Relaxed structures: SrAg5In

In SrAg5In, every In atom was replaced by Zn, Ga or Cd. Each began in the structure of SrAg5In, and the atoms and the lattice relaxed within its symmetry.

SrAg5In (I-4m2), relaxed in AM05 (VASP):
{"group": "I-4m2", "cell": {"a": 7.195, "c": 5.5}, "sites": [["Ag", "2d", 0, 0.5, 0.75], ["Ag", "8g", 0.1922, 0.1922, 0.5], ["In", "2c", 0, 0.5, 0.25], ["Sr", "2a", 0, 0, 0]]}

SrAg5Zn (I-4m2), relaxed in PBEsol (our DFT code):
{"group": "I-4m2", "cell": {"a": 7.095, "c": 5.323}, "sites": [["Ag", "2d", 0, 0.5, 0.75], ["Ag", "8g", 0.1949, 0.1949, 0.5], ["Sr", "2a", 0, 0, 0], ["Zn", "2c", 0, 0.5, 0.25]]}

SrAg5Zn (I-4m2), relaxed in AM05 (VASP):
{"group": "I-4m2", "cell": {"a": 7.104, "c": 5.335}, "sites": [["Ag", "2d", 0, 0.5, 0.75], ["Ag", "8g", 0.1948, 0.1948, 0.5], ["Sr", "2a", 0, 0, 0], ["Zn", "2c", 0, 0.5, 0.25]]}

SrAg5Ga (I-4m2), relaxed in PBEsol (our DFT code):
{"group": "I-4m2", "cell": {"a": 7.114, "c": 5.33}, "sites": [["Ag", "2d", 0, 0.5, 0.75], ["Ag", "8g", 0.1939, 0.1939, 0.5], ["Ga", "2c", 0, 0.5, 0.25], ["Sr", "2a", 0, 0, 0]]}

SrAg5Ga (I-4m2), relaxed in AM05 (VASP):
{"group": "I-4m2", "cell": {"a": 7.12, "c": 5.339}, "sites": [["Ag", "2d", 0, 0.5, 0.75], ["Ag", "8g", 0.1938, 0.1938, 0.5], ["Ga", "2c", 0, 0.5, 0.25], ["Sr", "2a", 0, 0, 0]]}

SrAg5Cd (I-4m2), relaxed in PBEsol (our DFT code):
{"group": "I-4m2", "cell": {"a": 7.165, "c": 5.481}, "sites": [["Ag", "2d", 0, 0.5, 0.75], ["Ag", "8g", 0.1934, 0.1934, 0.5], ["Cd", "2c", 0, 0.5, 0.25], ["Sr", "2a", 0, 0, 0]]}

SrAg5Cd (I-4m2), relaxed in AM05 (VASP):
{"group": "I-4m2", "cell": {"a": 7.179, "c": 5.497}, "sites": [["Ag", "2d", 0, 0.5, 0.75], ["Ag", "8g", 0.1931, 0.1931, 0.5], ["Cd", "2c", 0, 0.5, 0.25], ["Sr", "2a", 0, 0, 0]]}

SrAg5Cd (I-4m2), held on the lattice of SrAg5In, relaxed in r2SCAN (our DFT code):
{"group": "I-4m2", "cell": {"a": 7.27, "c": 5.558}, "sites": [["Ag", "2d", 0, 0.5, 0.75], ["Ag", "8g", 0.1929, 0.1929, 0.5], ["Cd", "2c", 0, 0.5, 0.25], ["Sr", "2a", 0, 0, 0]]}

SrAg5Cd (I-4m2), held on the lattice of SrAg5In, relaxed in PBEsol (our DFT code):
{"group": "I-4m2", "cell": {"a": 7.185, "c": 5.491}, "sites": [["Ag", "2d", 0, 0.5, 0.75], ["Ag", "8g", 0.1933, 0.1933, 0.5], ["Cd", "2c", 0, 0.5, 0.25], ["Sr", "2a", 0, 0, 0]]}

SrAg5Cd (I-4m2), held on the lattice of SrAg5In, relaxed in AM05 (VASP):
{"group": "I-4m2", "cell": {"a": 7.195, "c": 5.5}, "sites": [["Ag", "2d", 0, 0.5, 0.75], ["Ag", "8g", 0.1931, 0.1931, 0.5], ["Cd", "2c", 0, 0.5, 0.25], ["Sr", "2a", 0, 0, 0]]}
